Relaxed crystal structures

ZnGeSb2 (I-42d), relaxed in HSEsol:
{"group": "I-42d", "cell": {"a": 6.074, "c": 12.023}, "sites": [["Zn", "4a", 0, 0, 0], ["Ge", "4b", 0, 0, 0.5], ["Sb", "8d", 0.2481, 0.25, 0.125]]}
